Relaxed structures: Fm-3m Cs2TeBr6(100) on Cmc21 Bi2GeO5(100)

1 cell of Cs2TeBr6(100) on 2 of Bi2GeO5(100), with [01-1] along [01-1]; the film is strained by +0.8% and −1.5% in the plane and +0.4% along its normal. The learned potential PET-MAD placed the film on the substrate, for up to three pairs of terminations. DFT then relaxed up to 6 Å on each side of the interface, with the rest of the substrate held and the rest of the film rigid, and the same atoms of each slab alone.

The interface (24 Bi, 24 Br, 8 Cs, 12 Ge, 60 O and 4 Te atoms), relaxed in r2SCAN+rVV10:
132
Lattice="5.356 5.4836 0 -5.356 5.4836 0 0 0 60.48" pbc="T T F"
O -3.546 4.865 6.755
O 1.809 4.865 6.755
O -0.868 6.119 6.757
O 4.488 6.119 6.757
Bi -0.03 4.469 7.644
Bi -2.708 6.511 7.648
Bi 2.648 6.511 7.648
Bi -0.03 9.953 7.644
O -1.944 5.014 9.133
O 3.412 5.013 9.133
O -4.623 5.96 9.136
O 0.733 5.96 9.136
O -1.409 2.351 9.968
O 1.27 3.139 9.965
O -1.409 7.835 9.968
O 1.269 8.623 9.965
Ge 0.226 1.696 10.255
Ge -2.452 3.795 10.253
Ge 2.904 3.795 10.253
Ge 0.226 7.179 10.255
O 0.362 1.156 11.902
O -2.316 4.335 11.9
O 3.04 4.335 11.9
O 0.362 6.64 11.902
Bi 0.017 4.258 12.9
Bi -2.661 6.71 12.9
Bi 2.695 6.71 12.9
Bi 0.017 9.741 12.9
O 1.461 2.69 14.199
O -1.217 2.794 14.199
O -3.895 5.431 14.17
O 1.461 5.431 14.17
O -1.217 5.536 14.17
O 4.139 5.536 14.17
O 1.461 8.173 14.199
O -1.217 8.278 14.199
Bi 0.017 1.516 15.469
Bi -2.661 3.968 15.469
Bi 2.695 3.968 15.469
Bi 0.017 6.999 15.469
O 0.452 3.678 16.582
O -2.226 7.29 16.582
O 3.13 7.29 16.582
O 0.452 9.161 16.582
Ge 0.166 4.457 18.102
O -1.546 4.992 18.102
O 3.81 4.992 18.102
O -4.224 5.975 18.102
O 1.132 5.975 18.102
Ge -2.512 6.511 18.102
Ge 2.844 6.511 18.102
Ge 0.166 9.94 18.102
O 0.452 3.678 19.622
O -2.226 7.29 19.622
O 3.13 7.29 19.622
O 0.452 9.161 19.622
Bi 0.017 1.516 20.735
Bi -2.661 3.968 20.735
Bi 2.695 3.968 20.735
Bi 0.017 6.999 20.735
O 1.461 2.69 22.005
O -1.217 2.794 22.005
O -3.895 5.431 22.035
O 1.461 5.431 22.035
O -1.217 5.536 22.035
O 4.139 5.536 22.035
O 1.461 8.173 22.005
O -1.217 8.278 22.005
Bi 0.017 4.258 23.305
Bi -2.661 6.71 23.305
Bi 2.695 6.71 23.305
Bi 0.017 9.741 23.305
O 0.407 1.046 24.29
O 3.047 4.455 24.328
O 0.382 6.551 24.342
O -2.223 4.49 24.473
Ge 0.223 1.704 25.876
Ge 2.801 3.825 25.932
Ge 0.149 7.216 25.93
O 1.102 3.263 26.032
Ge -2.472 3.673 25.975
O -1.483 2.185 26.058
O -1.542 7.834 26.061
O 1.177 8.678 26.065
O 3.199 4.968 27.174
O -4.528 6.24 27.189
O 0.315 6.184 27.294
O -2.077 4.402 27.508
Bi -1.993 6.285 28.607
Bi 0.116 10.311 28.697
Bi -0.281 3.219 28.887
Bi 2.053 5.773 28.855
O 1.714 3.712 29.177
O 4.134 6.189 29.478
O -3.661 5.683 29.726
O -0.76 5.023 29.801
Br 0.187 8.096 31.517
Cs -2.464 5.28 32.322
Te 0.216 8.054 34.437
Br -2.427 2.538 34.555
Br 0.29 5.342 34.555
Br -2.487 8.063 34.556
Br 0.16 10.761 34.583
Br 0.223 8.043 37.099
Br 0.227 2.569 37.239
Cs -2.449 5.305 37.224
Cs 2.902 5.309 37.22
Br -2.479 2.556 39.944
Te 0.228 2.567 39.945
Br -5.118 5.334 39.945
Br 0.218 5.284 39.946
Br -2.421 8.067 39.945
Br 0.228 2.568 42.664
Cs -2.451 5.311 42.676
Cs 2.905 5.313 42.675
Br 0.228 8.052 42.689
Br -2.421 2.583 45.408
Br -5.138 5.284 45.409
Br 0.238 5.334 45.408
Br -2.479 8.04 45.407
Te 0.228 8.051 45.408
Cs 2.909 5.307 48.121
Br 0.228 8.049 48.126
Br 0.232 2.567 48.233
Cs -2.447 5.311 48.162
Te 0.228 2.566 50.94
Br -5.108 5.335 50.876
Br 0.21 5.278 50.879
Br 2.874 8.021 50.882
Br -2.419 8.074 50.883
Cs 2.91 5.304 53.255
Br 0.227 2.567 53.69

The strained slab of Fm-3m Cs2TeBr6(100) alone (24 Br, 8 Cs and 4 Te atoms), relaxed in r2SCAN+rVV10:
36
Lattice="5.356 5.4836 0 -5.356 5.4836 0 0 0 35.84" pbc="T T F"
Br 0.236 8.059 6.906
Cs -2.439 5.311 7.339
Br -2.413 2.596 9.714
Br -5.137 5.286 9.718
Br 0.252 5.342 9.72
Br -2.476 8.031 9.713
Te 0.234 8.057 9.655
Cs 2.913 5.317 12.434
Br 0.237 8.058 12.362
Br 0.234 2.573 12.473
Cs -2.441 5.317 12.473
Br -2.473 2.563 15.188
Te 0.233 2.575 15.189
Br -5.112 5.341 15.189
Br 0.223 5.291 15.19
Br -2.415 8.074 15.189
Br 0.234 2.575 17.908
Cs -2.445 5.318 17.92
Cs 2.911 5.32 17.919
Br 0.234 8.059 17.933
Br -2.416 2.59 20.652
Br -5.132 5.291 20.653
Br 0.244 5.341 20.652
Br -2.473 8.047 20.651
Te 0.233 8.058 20.652
Cs -2.441 5.318 23.406
Cs 2.915 5.314 23.364
Br 0.234 8.056 23.37
Br 0.238 2.574 23.477
Br -2.476 2.545 26.126
Br -5.102 5.343 26.12
Br 0.216 5.285 26.122
Br -2.413 8.081 26.127
Te 0.234 2.573 26.184
Cs 2.916 5.311 28.499
Br 0.233 2.574 28.934
